Relaxed structures: P63mc InN(11-20) on P42/mnm GeO2(110)

1 cell of InN(11-20) on 2 of GeO2(110), with [0001] along [001]; the film is strained by +1.5% and +0.5% in the plane and −0.8% along its normal. The learned potential PET-MAD placed the film on the substrate, for up to three pairs of terminations. DFT then relaxed up to 6 Å on each side of the interface, with the rest of the substrate held and the rest of the film rigid, and the same atoms of each slab alone.

The strained slab of P63mc InN(11-20) alone (26 In and 26 N atoms), relaxed in r2SCAN+rVV10:
52
Lattice="5.7505 0 0 0 6.2219 0 0 0 34.56" pbc="T T F"
N 0.031 1.055 6.743
N 2.906 5.169 6.741
In 2.07 0.838 6.97
In 4.945 5.387 6.969
N 2.906 2.087 8.506
In 5.075 2.104 8.464
N 0.03 4.139 8.506
In 2.2 4.121 8.463
N 0.019 1.037 10.258
In 2.196 1.024 10.28
N 2.894 5.19 10.256
In 5.072 5.203 10.28
N 2.903 2.09 12.013
In 5.079 2.083 12.014
N 0.028 4.137 12.014
In 2.203 4.144 12.013
N 0.028 1.026 13.769
In 2.203 1.033 13.768
N 2.903 5.201 13.768
In 5.079 5.194 13.769
N 2.903 2.09 15.524
In 5.079 2.083 15.525
N 0.028 4.137 15.525
In 2.203 4.144 15.524
N 0.028 1.026 17.28
In 2.203 1.033 17.279
N 2.903 5.201 17.279
In 5.079 5.194 17.28
N 2.903 2.09 19.035
In 5.079 2.083 19.036
N 0.028 4.137 19.036
In 2.203 4.144 19.035
N 0.028 1.026 20.791
In 2.203 1.033 20.791
N 2.903 5.201 20.791
In 5.079 5.194 20.792
N 2.903 2.09 22.546
In 5.079 2.083 22.547
N 0.028 4.137 22.547
In 2.203 4.144 22.546
N 0.017 1.037 24.31
In 2.195 1.022 24.269
N 2.893 5.189 24.31
In 5.071 5.203 24.27
N 2.907 2.081 26.053
In 5.078 2.111 26.097
N 0.032 4.144 26.054
In 2.203 4.114 26.099
In 2.072 0.822 27.568
In 4.948 5.401 27.572
N 0.044 1.06 27.816
N 2.919 5.164 27.82
